Relaxed structures: Re on ZnTe(110)

The contact is strained to fit the semiconductor's face, in one or more orientations, and the learned potential PET-MAD chose the terminations. DFT then relaxed each cell, with the semiconductor's middle held.

A periodic cell with two interfaces (Re96Te57Zn56), relaxed in r2SCAN:
209
Lattice="4.3237 6.1147 0 -12.9711 6.1147 0 -5.738 -0.4592 43.8873" pbc="T T T"
Te -2.162 1.529 1.081
Zn -12.971 6.115 1.081
Zn -8.647 6.115 1.081
Zn -4.324 6.115 1.081
Zn 0 6.115 1.081
Te -10.809 7.643 1.081
Te -6.486 7.643 1.081
Te -2.162 7.643 1.081
Zn -6.486 3.057 3.243
Zn -2.162 3.057 3.243
Te -8.647 4.586 3.243
Te -4.324 4.586 3.243
Te 0 4.586 3.243
Zn -10.809 9.172 3.243
Zn -6.486 9.172 3.243
Te -8.647 10.701 3.243
Te -2.162 1.529 5.405
Zn -12.971 6.115 5.405
Zn -8.647 6.115 5.405
Zn -4.324 6.115 5.405
Zn 0 6.115 5.405
Te -10.809 7.643 5.405
Te -6.486 7.643 5.405
Te -2.162 7.643 5.405
Zn -6.503 3.118 7.526
Te -0.027 4.586 7.539
Zn -10.809 9.221 7.522
Zn -2.144 2.966 7.634
Te -8.668 4.61 7.586
Te -4.293 4.562 7.557
Zn -6.479 9.102 7.644
Te -8.626 10.698 7.554
Zn -4.378 6.195 9.609
Zn 0.082 6.216 9.631
Zn -8.544 6.327 9.61
Te -10.84 7.631 9.634
Zn -13.106 6.213 9.661
Te -2.17 7.669 9.672
Te -2.198 1.64 9.864
Te -6.412 7.749 9.898
Zn -10.871 9.602 11.342
Zn -6.517 3.229 11.649
Te -0.275 4.478 11.61
Te -8.481 10.548 11.61
Te -8.694 4.738 11.906
Te -4.219 4.538 11.966
Te -2.096 0.874 14.014
Zn -2.565 3.799 14.037
Te -6.688 7.864 14.004
Zn -10.206 4.594 14.089
Zn -7.307 5.013 14.111
Zn -0.081 5.092 14.092
Zn -4.54 5.953 14.108
Te -2.272 7.949 14.058
Te -10.98 8.737 14.121
Zn -8.631 11.173 14.091
Re -6.149 6.165 16.243
Re -5.119 1.574 16.347
Re -2.406 2.348 16.312
Re -7.014 3.461 16.262
Re -11.601 4.653 16.317
Re -1.59 4.983 16.289
Re 1.136 5.84 16.324
Re -13.496 6.558 16.306
Re -3.442 6.938 16.346
Re -10.736 7.243 16.324
Re -5.381 8.886 16.274
Re -12.648 9.259 16.254
Re -9.933 9.983 16.31
Re -4.281 4.239 16.36
Re -8.883 5.393 16.382
Re -8.096 8.074 16.355
Re -3.525 1.233 18.449
Re -5.456 3.134 18.422
Re -2.74 3.923 18.439
Re -10.039 4.273 18.438
Re -0.043 4.681 18.416
Re -7.315 5.063 18.413
Re -4.647 5.828 18.429
Re -11.927 6.189 18.43
Re -1.926 6.585 18.442
Re -6.516 7.73 18.39
Re -13.819 8.122 18.415
Re -3.814 8.497 18.425
Re -11.138 8.869 18.387
Re -10.294 11.555 18.424
Re -9.228 6.981 18.493
Re -8.422 9.645 18.455
Re -5.091 1.562 20.733
Re -2.386 2.323 20.748
Re -4.281 4.231 20.746
Re -8.865 5.374 20.75
Re 1.123 5.756 20.75
Re -13.47 6.53 20.73
Re -3.476 6.913 20.738
Re -10.78 7.299 20.743
Re -8.055 8.054 20.732
Re -5.358 8.819 20.738
Re -12.651 9.208 20.741
Re -9.961 9.965 20.743
Re -6.984 3.471 20.758
Re -11.57 4.623 20.76
Re -1.572 5.002 20.751
Re -6.167 6.149 20.751
Re -3.547 1.236 22.899
Re -8.133 2.375 22.914
Re -5.43 3.136 22.903
Re -2.722 3.91 22.909
Re -10.021 4.281 22.905
Re -0.021 4.667 22.922
Re -7.317 5.052 22.91
Re -14.613 5.429 22.891
Re -4.614 5.819 22.906
Re -11.928 6.194 22.921
Re -1.919 6.576 22.891
Re -9.219 6.964 22.879
Re -6.513 7.726 22.903
Re -13.803 8.106 22.888
Re -11.103 8.871 22.912
Re -8.406 9.636 22.904
Re -5.094 1.544 25.244
Re -2.388 2.333 25.2
Re -6.966 3.481 25.212
Re -4.277 4.246 25.2
Re -11.563 4.624 25.213
Re -1.566 5.004 25.248
Re -8.876 5.387 25.209
Re -6.154 6.148 25.223
Re -13.476 6.548 25.245
Re -3.429 6.9 25.238
Re -10.761 7.296 25.218
Re -8.036 8.056 25.193
Re -5.337 8.82 25.235
Re -12.646 9.195 25.209
Re -9.923 9.973 25.227
Re -11.826 11.87 25.197
Re -3.513 1.201 27.294
Re -8.118 2.327 27.313
Re -5.407 3.133 27.311
Re -2.723 3.841 27.303
Re -7.288 5.031 27.322
Re -4.645 5.757 27.338
Re -11.901 6.207 27.327
Re -9.187 6.926 27.308
Re -6.512 7.726 27.327
Re -11.108 8.863 27.329
Re -8.432 9.624 27.323
Re -12.973 10.759 27.304
Re -10.021 4.305 27.351
Re -14.643 5.44 27.36
Re -13.812 8.093 27.399
Re -1.884 6.54 27.477
Zn -4.979 1.844 29.549
Te -10.351 5.905 29.52
Zn -8.064 7.907 29.538
Te -9.653 2.721 29.567
Te -1.452 4.56 29.611
Te -5.795 4.652 29.625
Zn -14.931 6.942 29.57
Zn -3.375 6.882 29.553
Zn -12.372 8.076 29.618
Te -9.995 10.041 29.647
Te -3.608 1.2 31.71
Te -12.485 7.244 32.123
Te -7.886 7.273 32.109
Zn -1.22 5.614 32.229
Zn -5.775 5.718 32.239
Te -3.478 7.001 32.184
Zn -10.207 6.077 32.425
Te -10.084 10.41 33.99
Zn -3.529 2.58 34.101
Zn -7.933 2.635 34.218
Te -10.079 4.147 34.172
Te -5.734 4.05 34.209
Zn -12.05 8.761 34.241
Zn -8.029 8.892 34.267
Te -14.317 10.163 34.258
Zn -14.37 5.568 36.256
Zn -5.755 5.661 36.347
Zn -1.404 5.679 36.348
Te -16.525 7.179 36.277
Te -12.224 7.167 36.341
Te -7.897 7.204 36.307
Te -3.59 7.176 36.326
Zn -10.06 5.679 36.36
Zn -7.9 2.598 38.483
Zn -3.576 2.598 38.483
Te -14.385 4.127 38.483
Te -10.062 4.127 38.483
Te -5.738 4.127 38.483
Zn -12.224 8.713 38.483
Zn -7.9 8.713 38.483
Te -14.385 10.241 38.483
Te -7.9 1.069 40.645
Zn -14.385 5.655 40.645
Zn -10.062 5.655 40.645
Zn -5.738 5.655 40.645
Zn -1.414 5.655 40.645
Te -16.547 7.184 40.645
Te -12.224 7.184 40.645
Te -7.9 7.184 40.645
Zn -7.9 2.598 42.806
Zn -3.576 2.598 42.806
Te -14.385 4.127 42.806
Te -10.062 4.127 42.806
Te -5.738 4.127 42.806
Zn -12.224 8.713 42.806
Zn -7.9 8.713 42.806
Te -14.385 10.241 42.806

A periodic cell with two interfaces (Re120Te50Zn48), relaxed in r2SCAN:
218
Lattice="-8.6474 0 0 -4.3237 -12.2293 0 2.2598 5.954 43.8672" pbc="T T T"
Te -10.809 -10.701 1.081
Te -6.486 -10.701 1.081
Zn -8.647 -6.115 1.081
Zn -4.324 -6.115 1.081
Te -6.486 -4.586 1.081
Te -2.162 -4.586 1.081
Zn -4.324 0 1.081
Zn 0 0 1.081
Zn -10.809 -9.172 3.243
Zn -6.486 -9.172 3.243
Te -8.647 -7.643 3.243
Te -4.324 -7.643 3.243
Zn -6.486 -3.057 3.243
Zn -2.162 -3.057 3.243
Te -8.647 -1.529 3.243
Te -4.324 -1.529 3.243
Te -10.809 -10.701 5.405
Te -6.486 -10.701 5.405
Zn -8.647 -6.115 5.405
Zn -4.324 -6.115 5.405
Te -6.486 -4.586 5.405
Te -2.162 -4.586 5.405
Zn -4.324 0 5.405
Zn 0 0 5.405
Zn -2.319 -2.861 7.377
Zn -6.3 -2.834 7.379
Te -4.323 -7.726 7.53
Te -8.646 -1.6 7.474
Zn -6.532 -9.17 7.557
Te -8.696 -7.677 7.595
Zn -10.842 -9.3 7.686
Te -4.291 -1.268 7.671
Zn -4.311 -5.968 9.408
Zn -8.627 -5.778 9.362
Zn -8.553 0.157 9.354
Te -6.403 -4.413 9.564
Te -2.209 -4.42 9.563
Te -6.314 1.304 9.72
Te -6.323 -10.646 9.84
Zn -11.564 -10.456 12.138
Zn -5.45 -9.466 12.116
Te -4.217 -6.882 12.055
Te -4.335 -1.808 12.059
Te -8.63 -1.142 12.106
Te -8.612 -5.876 12.207
Zn -6.07 -4.213 12.193
Zn -2.507 -4.11 12.181
Zn -2.72 0.466 12.187
Te -8.737 -9.251 12.252
Re -7.136 -10.028 14.328
Re -5.725 -7.588 14.337
Re -8.628 -7.505 14.344
Re -4.301 -5.149 14.275
Re -2.872 -2.675 14.349
Re -5.741 -2.649 14.327
Re -1.376 -0.257 14.338
Re -7.215 -0.222 14.298
Re -4.317 -0.228 14.342
Re -10.114 -10.055 14.392
Re -4.263 -10.011 14.356
Re -2.864 -7.574 14.379
Re -10.028 -5.101 14.368
Re -7.204 -5.115 14.38
Re -8.628 -2.648 14.376
Re -8.607 -9.215 16.415
Re -5.743 -9.191 16.425
Re -10.072 -6.771 16.432
Re -7.163 -6.773 16.425
Re -4.302 -6.755 16.386
Re -8.632 -4.335 16.437
Re -5.723 -4.31 16.41
Re -2.881 -4.312 16.411
Re -7.181 -1.867 16.404
Re -4.307 -1.863 16.396
Re -1.419 -1.871 16.421
Re -5.743 0.565 16.439
Re -2.863 0.572 16.412
Re 0.024 0.563 16.391
Re -11.528 -9.204 16.455
Re -8.617 -7.559 18.681
Re -5.726 -7.559 18.689
Re -2.85 -7.555 18.687
Re -10.059 -5.106 18.694
Re -7.163 -5.114 18.686
Re -4.287 -5.116 18.694
Re -8.609 -2.666 18.69
Re -5.733 -2.667 18.683
Re -2.854 -2.665 18.678
Re -7.177 -0.218 18.688
Re -4.285 -0.218 18.688
Re -1.408 -0.223 18.686
Re -5.723 2.231 18.68
Re -2.845 2.224 18.681
Re 0.03 2.225 18.701
Re -11.5 -9.204 20.797
Re -8.617 -9.201 20.802
Re -5.738 -9.202 20.799
Re -10.059 -6.758 20.799
Re -7.179 -6.752 20.799
Re -4.297 -6.755 20.807
Re -8.618 -4.308 20.8
Re -5.735 -4.307 20.795
Re -2.849 -4.307 20.797
Re -7.18 -1.861 20.799
Re -4.295 -1.868 20.799
Re -1.415 -1.862 20.793
Re -5.737 0.583 20.794
Re -2.849 0.582 20.798
Re 0.03 0.58 20.807
Re -8.615 -7.571 23.048
Re -4.288 -5.123 23.043
Re -8.614 -2.676 23.048
Re -4.293 -0.227 23.043
Re -5.736 -7.57 23.052
Re -2.85 -7.57 23.055
Re -10.055 -5.123 23.051
Re -7.175 -5.118 23.052
Re -5.731 -2.675 23.056
Re -2.848 -2.674 23.052
Re -7.173 -0.231 23.057
Re -1.412 -0.231 23.055
Re -5.731 2.214 23.053
Re -2.847 2.213 23.058
Re 0.033 2.219 23.051
Re -4.29 -1.875 25.149
Re -10.067 -6.766 25.162
Re -7.173 -6.773 25.156
Re -4.296 -6.76 25.157
Re -8.616 -4.321 25.169
Re -5.731 -4.324 25.164
Re -2.86 -4.316 25.163
Re -7.187 -1.88 25.171
Re -1.413 -1.876 25.171
Re -5.732 0.567 25.165
Re -2.849 0.573 25.166
Re 0.026 0.571 25.167
Re -7.177 3.017 25.165
Re -4.296 3.013 25.162
Re -1.408 3.017 25.169
Re -5.704 -7.576 27.437
Re -2.86 -7.577 27.437
Re -8.601 -7.545 27.412
Re -10.062 -5.11 27.42
Re -7.158 -5.116 27.412
Re -8.622 -2.658 27.441
Re -5.7 -2.674 27.399
Re -2.844 -2.683 27.437
Re -7.164 -0.213 27.418
Re -1.399 -0.231 27.443
Re -5.731 2.229 27.444
Re -2.839 2.222 27.434
Re -4.283 -5.122 27.469
Re -4.287 -0.218 27.46
Re 0.039 2.209 27.466
Re -10.013 -6.764 29.462
Re -7.214 -6.775 29.469
Re -8.598 -4.395 29.506
Re -5.74 -4.291 29.483
Re -2.839 -4.288 29.518
Re -4.32 -1.865 29.505
Re -1.45 -1.874 29.541
Re -7.089 -1.845 29.469
Re -5.705 0.591 29.526
Re -2.875 0.607 29.506
Re 0.048 0.578 29.499
Re -7.178 3.012 29.537
Re -4.284 2.977 29.486
Re -1.384 3.024 29.53
Re -4.285 -6.763 29.557
Te -8.466 -2.661 31.566
Zn -6.012 -7.59 31.658
Zn -2.578 -7.495 31.655
Te -8.617 -6.045 31.674
Zn -3.174 -2.437 31.727
Zn -5.679 -1.161 31.711
Zn -1.598 -0.164 31.716
Te -4.367 -5.033 31.765
Te -4.266 1.463 31.784
Te 0.077 2.106 31.789
Te -2.083 -1.44 34.053
Te -6.064 -1.788 34.244
Zn -4.251 2.948 34.209
Te -6.449 4.404 34.235
Te -2.064 4.412 34.253
Zn -8.461 -2.686 34.52
Zn 0.065 2.944 34.504
Te -8.56 -4.699 36.248
Te -4.196 -4.582 36.191
Zn -6.346 -0.207 36.272
Te -4.272 1.399 36.319
Zn -6.279 -6.089 36.411
Zn -2.163 -6.133 36.407
Zn -2.169 -0.123 36.369
Te 0.088 1.238 36.4
Zn -8.55 -3.218 38.463
Zn -4.226 -3.218 38.463
Te -6.388 -1.689 38.463
Te -2.064 -1.689 38.463
Zn -4.226 2.897 38.463
Zn 0.098 2.897 38.463
Te -6.388 4.425 38.463
Te -2.064 4.425 38.463
Zn -10.711 -6.275 40.624
Zn -6.388 -6.275 40.624
Te -8.55 -4.747 40.624
Te -4.226 -4.747 40.624
Zn -6.388 -0.161 40.624
Zn -2.064 -0.161 40.624
Te -4.226 1.368 40.624
Te 0.098 1.368 40.624
Zn -8.55 -3.218 42.786
Zn -4.226 -3.218 42.786
Te -6.388 -1.689 42.786
Te -2.064 -1.689 42.786
Zn -4.226 2.897 42.786
Zn 0.098 2.897 42.786
Te -6.388 4.425 42.786
Te -2.064 4.425 42.786

A periodic cell with two interfaces (Re120Te54Zn52), relaxed in r2SCAN:
226
Lattice="4.3237 6.1147 0 -12.9711 6.1147 0 -2.2791 3.5234 45.9743" pbc="T T T"
Te -2.162 1.529 1.081
Zn -8.647 6.115 1.081
Zn -4.324 6.115 1.081
Zn 0 6.115 1.081
Te -10.809 7.643 1.081
Te -6.486 7.643 1.081
Te -2.162 7.643 1.081
Zn -8.647 12.229 1.081
Zn -2.162 3.057 3.243
Te -8.647 4.586 3.243
Te -4.324 4.586 3.243
Te 0 4.586 3.243
Zn -10.809 9.172 3.243
Zn -6.486 9.172 3.243
Zn -2.162 9.172 3.243
Te -8.647 10.701 3.243
Te -2.162 1.529 5.405
Zn -8.647 6.115 5.405
Zn -4.324 6.115 5.405
Zn 0 6.115 5.405
Te -10.809 7.643 5.405
Te -6.486 7.643 5.405
Te -2.162 7.643 5.405
Zn -8.647 12.229 5.405
Zn -2.167 9.189 7.545
Te -8.602 10.648 7.497
Zn -2.124 3.026 7.586
Te -8.664 4.588 7.57
Te -4.314 4.551 7.565
Te -0.015 4.587 7.567
Zn -10.825 9.192 7.562
Zn -6.477 9.153 7.553
Zn -4.362 6.246 9.537
Zn -8.432 12.254 9.518
Zn -8.694 6.226 9.61
Te 2.293 7.434 9.63
Te -2.212 7.705 9.699
Zn -0.036 6.093 9.751
Te -6.55 7.74 9.807
Te -10.766 7.84 9.845
Te -0.099 4.523 11.994
Te -8.222 11.095 12.039
Te -8.877 4.979 12.085
Zn -1.381 1.429 12.233
Te -4.376 5.725 12.182
Zn -7.742 7.947 12.242
Te 0.221 8.593 12.216
Zn -10.569 9.301 12.183
Zn -2.796 8.458 12.274
Re -8.791 9.429 14.201
Re -6.395 11.096 14.167
Re -0.69 2.964 14.334
Re -3.362 4.188 14.253
Re 1.565 4.587 14.326
Re -8.461 6.536 14.312
Re -9.078 12.33 14.29
Re -5.881 5.413 14.407
Re -0.956 5.722 14.383
Re -3.583 6.995 14.399
Re 1.318 7.436 14.366
Re -11.095 7.756 14.37
Re -6.115 8.226 14.399
Re -1.268 8.608 14.426
Re -3.831 9.852 14.372
Re -8.115 10.935 16.323
Re -2.333 2.797 16.385
Re -4.917 4.039 16.426
Re -0.007 4.433 16.412
Re -7.557 5.258 16.439
Re -2.629 5.65 16.423
Re 2.284 6.047 16.414
Re -10.126 6.444 16.366
Re -5.23 6.865 16.447
Re -12.737 7.695 16.401
Re -7.832 8.116 16.371
Re -10.399 9.311 16.356
Re -5.543 9.769 16.39
Re -0.325 7.266 16.453
Re -2.932 8.523 16.481
Re -11.053 7.792 18.646
Re -8.755 9.439 18.643
Re -9.024 12.267 18.65
Re -0.671 2.897 18.675
Re -3.265 4.109 18.692
Re -5.883 5.346 18.679
Re -0.969 5.745 18.689
Re -8.464 6.593 18.669
Re -3.554 6.973 18.701
Re 1.35 7.377 18.673
Re -6.165 8.211 18.658
Re -1.253 8.619 18.692
Re -3.859 9.829 18.689
Re -11.348 10.644 18.673
Re -6.467 11.058 18.658
Re -2.344 2.796 20.798
Re -4.942 4.031 20.801
Re -0.031 4.41 20.797
Re -7.544 5.256 20.798
Re -2.633 5.652 20.805
Re -10.132 6.466 20.779
Re -5.241 6.884 20.791
Re -0.321 7.277 20.791
Re -12.724 7.676 20.774
Re -7.83 8.104 20.776
Re -2.924 8.514 20.799
Re -10.414 9.31 20.781
Re -5.525 9.742 20.794
Re -8.115 10.945 20.789
Re -10.701 12.167 20.785
Re -0.69 2.901 23.047
Re -3.289 4.114 23.035
Re -5.881 5.344 23.039
Re -0.977 5.754 23.032
Re -8.483 6.572 23.024
Re -3.583 6.977 23.032
Re 1.327 7.377 23.024
Re -11.072 7.796 23.021
Re -6.185 8.204 23.023
Re -1.272 8.601 23.026
Re -8.768 9.424 23.029
Re -3.877 9.832 23.041
Re -11.355 10.639 23.041
Re -6.464 11.069 23.04
Re -9.052 12.28 23.047
Re -4.971 4.015 25.143
Re -7.569 5.27 25.146
Re -2.635 5.636 25.139
Re -5.241 6.883 25.142
Re -0.338 7.279 25.137
Re -10.444 9.323 25.149
Re -5.543 9.72 25.143
Re -2.349 2.788 25.156
Re -0.056 4.43 25.167
Re -10.155 6.472 25.159
Re -12.712 7.675 25.161
Re -7.836 8.1 25.16
Re -2.927 8.508 25.156
Re -8.134 10.927 25.159
Re -10.731 12.188 25.163
Re -3.307 4.117 27.394
Re -5.87 5.312 27.384
Re -0.97 5.781 27.419
Re -3.602 6.943 27.372
Re -6.194 8.186 27.405
Re -1.29 8.584 27.448
Re -13.678 8.996 27.395
Re -3.883 9.837 27.382
Re -11.346 10.605 27.414
Re -6.448 11.067 27.41
Re -9.068 12.248 27.387
Re -8.482 6.565 27.464
Re 1.286 7.408 27.456
Re -11.066 7.789 27.48
Re -8.786 9.378 27.46
Re -0.05 4.385 29.425
Re -7.498 5.178 29.434
Re -12.716 7.631 29.45
Re -2.981 8.483 29.404
Re -8.129 10.918 29.429
Re -10.692 12.192 29.446
Re -2.331 2.825 29.487
Re -4.949 4.028 29.492
Re -2.641 5.592 29.455
Re -5.216 6.815 29.461
Re -5.52 9.686 29.462
Re -10.116 6.428 29.577
Re -7.805 8.065 29.584
Re -0.347 7.237 29.682
Re -10.426 9.323 29.696
Zn -4.021 5.517 31.604
Zn -9.916 11.046 31.649
Zn -4.892 11.022 31.572
Zn -7.507 12.395 31.638
Zn -1.309 5.632 31.699
Te 1.538 7.42 31.701
Te -5.968 8.203 31.707
Te -1.643 8.836 31.669
Te -12.451 9.132 31.675
Te -9.36 7.914 31.77
Te -8.489 11.283 33.858
Te -0.227 5.209 34.132
Zn -6.516 9.553 34.137
Te -4.336 11.056 34.13
Te -4.433 5.156 34.205
Zn -2.142 9.663 34.298
Zn -2.268 3.856 34.737
Te -10.911 8.279 36.002
Zn -8.588 12.772 36.234
Zn -0.209 6.581 36.319
Zn -8.92 6.659 36.267
Te -6.668 8.081 36.286
Te -10.918 14.093 36.328
Zn -4.471 6.67 36.362
Te -2.299 8.139 36.381
Zn -10.904 9.533 38.299
Zn -2.242 3.502 38.416
Te -4.418 5.044 38.434
Zn -6.636 9.663 38.421
Te -13.061 11.13 38.438
Te -8.779 11.178 38.368
Te -4.478 11.194 38.4
Zn -2.303 9.717 38.474
Zn -8.765 6.581 40.57
Zn -4.441 6.581 40.57
Zn -0.117 6.581 40.57
Te -10.926 8.109 40.57
Te -6.603 8.109 40.57
Te -2.279 8.109 40.57
Zn -8.765 12.695 40.57
Te -10.926 14.224 40.57
Zn -2.279 3.523 42.731
Te -4.441 5.052 42.731
Zn -10.926 9.638 42.731
Zn -6.603 9.638 42.731
Zn -2.279 9.638 42.731
Te -13.088 11.167 42.731
Te -8.765 11.167 42.731
Te -4.441 11.167 42.731
Zn -8.765 6.581 44.893
Zn -4.441 6.581 44.893
Zn -0.117 6.581 44.893
Te -10.926 8.109 44.893
Te -6.603 8.109 44.893
Te -2.279 8.109 44.893
Zn -8.765 12.695 44.893
Te -10.926 14.224 44.893
